Relaxed structures: amorphous Si77Y23 oxynitride with 67% N

A learned potential made each cell by melting and quenching, and DFT then relaxed it at 0 K.

A cell of the glass, with its volume free (N39O19Si32Y9), relaxed in r2SCAN+rVV10:
99
Lattice="10.6062 0 0 0 10.6062 0 0 0 10.6062" pbc="T T T"
Si 2.517 3.599 0.019
O 4.137 3.458 0.061
N 10.371 4.227 0.164
Si 3.937 8.796 0.193
O 6.825 2.797 0.276
N 9.819 1.368 0.57
Si 1.18 8.396 0.613
Y 8.225 4.648 0.7
O 1.028 6.76 0.693
O 6.285 6.019 0.851
O 5.377 9.159 0.894
Si 9.038 8.14 1.18
N 2.611 9.091 1.218
O 10.493 8.943 1.419
N 2.296 4.133 1.657
Y 4.28 5.228 1.701
N 6.84 0.673 1.841
Si 6.685 2.32 1.823
N 8.921 6.562 1.774
Si 10.565 1.188 2.088
Si 5.62 10.229 2.17
O 1.515 0.695 2.295
N 8.108 8.932 2.392
N 4.167 0.455 2.592
Si 2.644 10.184 2.594
O 0.055 2.756 2.723
N 7.732 3.491 2.653
Y 6.684 7.146 2.708
O 4.148 7.201 2.692
Si 1.142 4.033 2.788
N 5.3 2.897 2.857
O 0.064 5.253 3.212
Si 9.6 6.496 3.324
N 9.788 0.349 3.367
O 5.585 9.14 3.462
Si 9.212 9.341 3.603
Si 6.403 3.972 3.654
Si 4.603 1.642 3.782
N 5.505 5.386 3.804
O 10.277 7.942 3.83
Si 4.112 8.329 3.846
N 2.669 9.183 4.011
Y 9.376 3.646 4.371
N 1.628 3.784 4.419
N 8.348 6.065 4.394
N 3.382 1.621 5.004
Si 9.848 0.621 5.068
N 5.796 1.415 5.185
N 7.152 3.798 5.182
Si 1.855 2.312 5.259
Si 4.937 5.938 5.314
N 4.738 7.653 5.329
N 9.083 9.674 5.327
N 0.695 1.204 5.671
Y 1.304 8.313 5.736
N 8.756 1.752 5.77
Si 1.976 4.756 5.842
O 3.542 5.247 5.765
Si 7.654 5.379 5.766
Si 7.094 2.264 5.873
N 0.868 5.978 6.145
Si 4.465 1.037 6.243
O 6.195 5.804 6.399
Si 5.613 8.663 6.386
O 1.983 3.298 6.715
N 8.943 4.969 6.844
N 4.829 10.049 6.838
Si 8.573 9.145 6.912
N 7.058 8.319 7.072
Si 10.199 6.186 7.249
N 9.8 7.953 7.313
O 1.826 9.835 7.291
Si 8.762 1.484 7.572
N 7.301 2.535 7.579
N 4.09 1.59 7.84
N 2.79 7.382 7.906
Y 1.718 1.41 8.004
N 8.801 10.492 7.987
Si 8.414 3.889 8.149
Si 4.736 0.09 8.506
Si 2.31 8.861 8.511
N 9.629 2.627 8.586
O 4.741 5.442 8.677
Si 3.339 6.229 9.003
N 10.402 6.277 8.954
Y 5.564 3.264 9.101
Si 10.047 7.98 9.064
N 7.481 4.801 9.167
O 6.059 0.386 9.343
Y 6.488 6.703 9.262
N 3.635 9.683 9.355
N 0.912 8.807 9.571
N 2.251 5.07 9.659
N 1.588 2.33 9.979
N 8.675 8.329 10.111
Si 10.512 2.623 10.2
Si 0.68 5.538 10.203
O 4.002 7.194 10.347
Y 7.974 0.099 10.404

A cell of the glass, with its volume free (N40O19Si32Y10), relaxed in r2SCAN+rVV10:
101
Lattice="10.7184 0 0 0 10.7184 0 0 0 10.7184" pbc="T T T"
Si 6.357 1.222 0.007
Si 8.671 2.721 0.08
Si 2.435 9.257 0.137
N 5.756 10.415 0.136
Y 8.458 5.906 0.161
Si 0.718 3.567 0.336
Y 4.385 6.62 0.287
N 0.097 5.184 0.366
O 9.583 7.786 0.622
N 1.72 7.862 1.007
O 6.345 5.966 1.154
O 3.311 10.114 1.244
N 7.564 9.095 1.427
Y 3.907 3.198 1.523
N 6.061 2.05 1.57
O 0.54 2.652 1.691
N 8.696 2.97 1.819
O 3.655 5.405 1.948
Si 8.779 8.073 2.054
Y 5.888 10.388 2.426
N 8.396 6.499 2.641
Si 0.973 8.026 2.586
Si 7.19 2.802 2.688
Si 6.795 5.975 2.691
Si 10.079 2.53 2.799
Si 3.018 10.189 2.865
N 10.015 8.685 3.081
N 1.467 9.647 3.146
O 10.081 0.886 3.173
O 6.674 4.38 3.182
Si 2.595 5.504 3.176
N 1.134 6.415 3.158
N 3.466 0.988 3.514
N 2.373 3.794 3.5
N 4.194 9.057 3.455
O 5.911 6.9 3.706
Si 10.673 10.191 3.748
N 10.322 3.589 4.103
N 7.478 2.199 4.257
Si 3.212 2.457 4.343
Y 9.828 5.826 4.291
Si 4.561 7.624 4.296
N 3.448 6.339 4.461
O 4.606 3.123 4.727
O 6.131 10.644 4.677
Si 1.138 3.692 4.766
O 1.402 8.047 5.255
Si 7.102 1.013 5.386
Y 6.342 3.974 5.499
Si 2.185 6.652 5.54
N 10.662 10.326 5.512
N 1.983 2.428 5.606
Y 4.204 10.315 5.606
N 1.276 5.158 5.714
N 8.177 5.627 5.94
O 4.661 8.142 5.857
Si 0.477 8.885 6.304
N 8.139 0.059 6.433
O 6.355 1.906 6.601
Si 9.72 0.595 6.654
N 10.003 7.725 6.823
Si 8.338 6.987 6.929
O 7.215 8.185 6.957
N 9.818 2.307 7.054
N 3.856 1.273 7.194
Si 2.606 2.329 7.2
N 2.518 6.704 7.268
Si 1.718 5.153 7.405
N 1.682 9.3 7.515
Si 7.38 9.758 7.624
N 5.714 10.212 7.621
Si 5.394 1.173 7.834
Y 8.699 4.212 7.786
O 6.364 4.296 7.765
N 2.683 3.878 7.939
O 0.192 5.248 8.044
Y 5.039 8.082 8.032
N 10.253 0.142 8.303
O 1.507 1.532 8.271
Si 10.264 6.799 8.294
Si 10.526 1.882 8.528
Si 2.111 7.858 8.523
N 8.653 6.41 8.577
Si 1.213 10.535 8.604
N 7.927 9.506 9.206
N 5.808 2.001 9.28
Si 6.098 3.729 9.292
N 0.592 7.551 9.338
Si 3.101 4.313 9.606
N 3.332 8.491 9.561
N 2.519 5.892 9.838
N 10.238 2.702 9.982
N 7.707 3.86 9.978
O 6.06 7.782 9.991
N 4.757 4.441 10.064
N 1.27 10.3 10.231
Y 9.687 9.854 10.448
Si 6.822 9.164 10.51
O 8.074 1.198 10.609
N 2.34 3.258 10.683
Si 1.138 6.485 10.68

A cell of the glass, with its volume free (N40O21Si33Y10), relaxed in r2SCAN+rVV10:
104
Lattice="10.8367 0 0 0 10.8367 0 0 0 10.8367" pbc="T T T"
Y 9.712 6.129 0.048
Si 4.639 4.863 0.07
N 9.036 8.441 0.069
N 2.972 4.63 0.194
Si 7.483 9.271 0.156
O 7.925 0.028 0.276
N 0.256 10.236 0.496
N 7.889 2.996 0.8
O 2.873 0.317 0.912
N 3.162 7.576 1.094
Si 4.363 1.134 1.275
Si 10.123 8.932 1.273
N 0.194 7.483 1.539
N 6.584 8.903 1.473
N 5.421 4.945 1.557
Si 1.447 10.777 1.61
Si 1.747 7.953 1.81
Y 1.784 3.419 1.931
O 9.043 5.229 1.897
N 3.883 2.551 1.966
O 10.462 3.16 1.958
Y 5.358 7.129 2.011
Si 8.927 3.587 2.072
O 5.026 0.263 2.47
O 9.15 9.389 2.515
O 1.036 1.143 2.604
Si 4.674 3.855 2.565
N 1.712 9.448 2.624
Si 7.555 9.03 2.887
O 3.302 4.823 3.208
N 7.431 7.436 3.522
N 8.331 3.44 3.68
Y 9.217 5.886 3.974
Si 5.25 10.712 4.034
N 5.403 3.917 4.127
Si 2.443 9.542 4.136
N 6.907 10.155 4.065
O 1.583 2.941 4.216
Si 0.905 1.457 4.26
N 4.162 9.357 4.287
N 4.913 6.683 4.479
Si 4.22 5.085 4.553
Si 6.983 3.872 4.715
N 2.23 7.877 4.738
Si 6.619 6.949 4.91
N 1.941 0.147 4.952
O 10.459 7.299 5.004
N 10.261 1.474 5.098
Si 9.158 2.794 5.161
Si 3.917 7.888 5.219
N 4.795 1.047 5.275
N 7.282 5.469 5.387
Si 7.503 9.805 5.642
N 9.866 4.25 5.762
Si 0.969 7.463 5.807
O 9.059 9.529 5.763
N 7.399 2.618 5.857
O 3.457 4.836 5.919
O 6.753 8.227 6.004
Si 3.235 0.766 6.12
Y 1.306 3.963 6.184
Si 6.118 1.5 6.465
Y 10.608 10.561 6.671
N 6.787 10.785 6.804
N 2.278 1.971 6.863
O 0.959 6.155 6.89
N 3.983 7.756 6.881
Y 8.629 5.334 7.32
N 1.175 8.53 7.259
N 3.501 10.389 7.294
Si 2.894 8.837 7.648
N 5.236 2.256 7.767
Y 4.658 4.609 7.793
Y 5.615 9.157 7.755
O 0.166 2.918 8.114
O 6.517 6.084 8.057
Si 1.55 2.026 8.346
O 2.485 4.385 8.311
Si 0.673 7.144 8.257
N 9.812 7.107 8.564
O 0.925 0.446 8.685
N 9.619 10.002 8.743
Si 9.004 8.513 9.162
O 7.325 1.794 9.345
N 8.79 4.188 9.332
N 3.341 8.809 9.314
Si 5.732 2.166 9.398
N 7.107 8.453 9.403
Y 3.297 0.25 9.506
Si 10.152 3.226 9.508
N 1.7 6.627 9.553
Si 6.465 6.739 9.569
Si 10.525 0.118 9.803
O 2.235 2.19 9.775
Si 1.95 4.879 9.759
N 5.723 3.854 9.904
N 4.754 6.461 10.042
N 9.87 1.673 10.187
O 0.416 4.317 10.226
Si 3.222 7.384 10.219
Si 7.402 4.243 10.429
N 5.046 1.105 10.552
Si 8.213 1.568 10.681
N 7.416 5.944 10.685

A cell of the glass, with its volume free (N39O19Si32Y9), relaxed in r2SCAN+rVV10:
99
Lattice="10.6727 0 0 0 10.6727 0 0 0 10.6727" pbc="T T T"
Si 7.516 6.326 0.141
O 2.956 0.56 0.172
O 7.479 2.627 0.292
O 1.268 6.568 0.288
O 5.436 1.113 0.524
Si 7.04 1.053 0.481
Y 3.849 2.684 0.468
O 5.946 6.583 0.519
O 3.902 7.935 0.896
N 10.256 2.039 1.035
Si 0.844 3.379 1.261
N 8.029 5.256 1.398
Si 7.29 3.684 1.566
N 6.106 9.039 1.596
Si 5.273 7.579 1.724
N 7.845 0.477 1.856
O 5.677 3.744 1.861
Si 0.853 6.244 1.85
N 2.395 3.345 1.978
N 0.065 4.706 1.951
Y 1.468 10.28 2.22
Si 9.111 1.562 2.283
Si 9.285 5.405 2.622
N 10.074 6.945 2.636
Si 6.895 9.967 2.725
N 8.273 2.988 2.823
N 1.885 6.872 3.084
N 4.817 6.848 3.183
N 2.768 1.082 3.339
N 10.017 0.73 3.521
N 3.181 9.267 3.494
Si 2.361 2.721 3.558
N 5.72 0.061 3.825
Y 5.029 4.667 3.777
Si 3.358 7.567 3.77
N 8.018 9.163 3.758
Si 3.956 0.037 3.896
Si 0.439 7.313 3.988
O 0.803 2.85 4.084
N 0.363 9.034 4.121
Si 9.566 9.883 4.234
N 8.664 5.141 4.259
Si 8.126 3.475 4.5
N 3.34 3.538 4.652
Si 10.501 1.829 4.868
N 6.497 3.487 5.019
Si 7.715 8.732 5.397
N 9.088 2.492 5.5
N 0.178 6.36 5.48
N 3.11 7.435 5.466
Si 5.777 10.64 5.53
N 4.077 0.224 5.74
Si 9.156 5.945 5.716
Y 1.972 9.651 5.742
N 8.957 9.945 5.892
N 0.52 0.901 6.122
N 6.229 9.092 6.127
N 8.533 7.487 6.181
Si 3.229 3.553 6.307
O 6.685 1.109 6.376
Si 6.181 2.705 6.439
N 4.242 4.927 6.824
Si 3.556 6.543 6.8
O 8.75 4.934 6.945
Si 0.806 6.955 7.004
Si 9.538 8.746 7.019
N 1.804 3.187 7.138
N 0.558 8.617 7.129
N 4.491 2.475 7.169
Y 8.942 1.087 7.319
Si 3.999 0.719 7.425
Si 1.25 1.624 7.466
Si 5.534 8.828 7.699
N 2.173 6.303 7.786
O 4.633 7.428 7.751
N 6.628 3.56 7.9
N 2.439 0.607 8.136
Si 4.961 4.001 8.129
O 10.374 6.501 8.211
N 4.969 10.315 8.241
Si 8.111 4.361 8.36
Y 0.695 4.58 8.485
N 9.085 9.337 8.521
O 0.101 1.369 8.718
N 9.295 3.317 8.959
O 6.474 8.421 9.003
O 7.612 5.552 9.381
N 2.602 8.822 9.472
O 4.325 4.283 9.574
Y 0.286 8.198 9.624
Si 7.862 9.054 9.59
Si 2.086 10.394 9.699
Y 3.319 6.795 9.863
Si 10.363 2.448 9.981
O 7.442 10.623 9.998
N 1.151 3.357 10.246
Y 4.712 9.788 10.543
O 8.341 7.795 10.614
O 0.686 10.167 10.599

A cell of the glass, with its volume free (N40O19Si32Y10), relaxed in r2SCAN+rVV10:
101
Lattice="10.7344 0 0 0 10.7344 0 0 0 10.7344" pbc="T T T"
N 0.802 9.216 0.027
N 4.651 6.857 0.183
Si 10.203 10.258 0.156
N 3.439 1.235 0.261
N 3.376 3.972 0.278
O 6.791 8.33 0.484
N 1.858 6.255 0.644
Si 5.158 8.405 0.682
Si 4.09 2.552 1.047
Si 6.778 1.016 1.153
N 5.787 2.475 1.239
O 7.373 4.751 1.249
Si 2.305 4.809 1.442
O 1.06 3.715 1.674
N 9.514 7.161 1.693
Y 1.65 1.151 1.759
N 8.113 1.912 1.903
N 9.772 10.208 1.888
O 6.473 10.495 2.099
Si 6.985 3.259 2.154
O 9.413 4.406 2.228
Si 8.588 5.83 2.193
O 4.763 8.702 2.3
O 3.431 2.504 2.541
Si 10.082 8.518 2.674
Si 9.247 0.915 2.848
Si 10.671 3.629 2.883
N 2.776 5.176 3.037
N 10.579 1.977 3.123
N 1.019 8.504 3.108
Y 3.016 7.404 3.282
Si 5.746 9.756 3.362
N 7.642 6.192 3.528
N 6.633 3.477 3.727
N 2.217 0.373 3.777
N 9.203 8.445 4.182
N 8.586 0.439 4.347
N 0.21 4.559 4.344
Si 1.519 9.604 4.286
N 5.11 0.199 4.408
N 6.461 8.696 4.434
Y 4.45 3.131 4.487
Si 1.915 4.948 4.492
Si 6.88 4.956 4.479
Si 7.739 7.625 4.522
Si 3.521 0.035 4.887
N 2.967 9.082 5.132
Si 9.336 9.881 5.121
N 5.413 5.413 5.18
O 2.454 3.647 5.304
O 2.136 6.351 5.251
Y 1.154 1.755 5.369
N 0.324 10.153 5.388
N 8.163 4.487 5.604
Y 7.773 2.014 5.738
Si 9.872 4.249 5.683
O 9.972 2.662 5.967
N 3.271 1.161 6.183
N 7.542 7.048 6.183
N 5.683 2.619 6.496
Si 5.809 6.448 6.476
Y 5.812 9.46 6.524
N 9.18 9.631 6.846
Si 8.145 5.613 6.936
Y 2.675 7.53 6.949
N 4.832 7.627 7.082
Si 0.132 9.906 7.08
N 9.906 5.14 7.25
Si 4.319 1.85 7.304
O 0.467 0.728 7.696
N 7.538 0.754 7.661
N 6.523 5.334 7.734
Si 5.811 3.719 7.824
N 0.913 8.724 7.915
N 4.084 3.365 8.206
Si 8.287 10.095 8.212
N 4.974 0.768 8.529
O 7.029 8.985 8.52
O 9.731 2.699 8.563
Si 10.505 4.191 8.586
N 1.31 3.298 8.817
Si 6.586 1.383 8.95
Si 0.367 1.773 8.965
O 2.912 5.572 8.969
O 2.619 10.475 9.012
N 6.768 3.137 9.115
Si 2.908 3.933 9.28
Si 1.687 9.191 9.348
O 2.752 7.947 9.395
O 8.185 6.862 9.712
N 9.056 9.533 9.744
Si 3.96 0.198 9.815
Si 7.75 8.423 9.909
O 9.989 4.826 9.977
Y 6.381 5.604 10.118
N 7.269 0.776 10.345
Si 3.09 6.626 10.278
N 10.641 1.168 10.488
Y 8.706 2.798 10.524
Y 10.556 7.001 10.474
O 4.65 9.622 10.504
